Relaxed structures: P63/mmc K3Bi(0001) on R-3c Al2O3(01-12)

3 cells of K3Bi(0001) on 4 of Al2O3(01-12), with [01-10] along [01-1-1]; the film is strained by +3.3% and −3.6% in the plane and +0.3% along its normal. The learned potential PET-MAD placed the film on the substrate, for up to three pairs of terminations. DFT then relaxed up to 6 Å on each side of the interface, with the rest of the substrate held and the rest of the film rigid, and the same atoms of each slab alone.

The strained slab of P63/mmc K3Bi(0001) alone (15 Bi and 45 K atoms), relaxed in r2SCAN+rVV10:
60
Lattice="0 10.229 0 -9.4981 -5.1145 0 0 0 40.32" pbc="T T F"
K -4.668 -0.312 7.404
K -0.109 4.779 7.379
K -7.131 5.422 7.543
K -0.892 8.578 8.94
K -3.901 3.468 8.988
Bi -7.146 1.786 9.22
Bi -0.697 1.82 9.356
Bi -4.091 6.943 9.354
K -7.146 -1.616 10.199
K -3.778 0.137 11.071
K -7.164 4.989 11.117
K -0.994 5.267 11.061
K -7.144 1.714 12.934
K -0.812 1.714 12.934
K -3.978 6.828 12.934
K -7.145 -1.699 14.756
Bi -3.979 -0.039 14.756
K -3.979 3.416 14.756
Bi -7.145 5.075 14.756
Bi -0.813 5.075 14.756
K -0.812 8.53 14.756
K -7.145 1.714 16.578
K -0.813 1.714 16.578
K -3.979 6.828 16.578
K -3.979 0.027 18.378
K -7.145 5.142 18.378
K -0.813 5.142 18.378
K -7.145 -1.675 20.199
Bi -7.145 1.779 20.199
Bi -0.813 1.779 20.199
K -3.979 3.439 20.199
Bi -3.979 6.894 20.199
K -0.813 8.554 20.199
K -3.979 0.027 22.02
K -7.145 5.141 22.02
K -0.813 5.141 22.02
K -7.144 1.714 23.821
K -0.812 1.714 23.821
K -3.978 6.828 23.821
K -7.145 -1.699 25.643
Bi -3.979 -0.039 25.643
K -3.979 3.416 25.643
Bi -7.145 5.075 25.643
Bi -0.813 5.075 25.643
K -0.812 8.53 25.643
K -7.145 1.714 27.465
K -0.813 1.714 27.465
K -3.979 6.828 27.465
K -3.978 0.057 29.269
K -7.144 5.172 29.269
K -0.811 5.172 29.269
K -7.135 -1.631 31.08
K -3.969 3.484 31.08
K -0.802 8.599 31.08
Bi -7.137 1.834 31.157
Bi -0.805 1.834 31.157
Bi -3.971 6.948 31.157
K -3.971 0.016 32.941
K -7.138 5.131 32.941
K -0.805 5.131 32.941
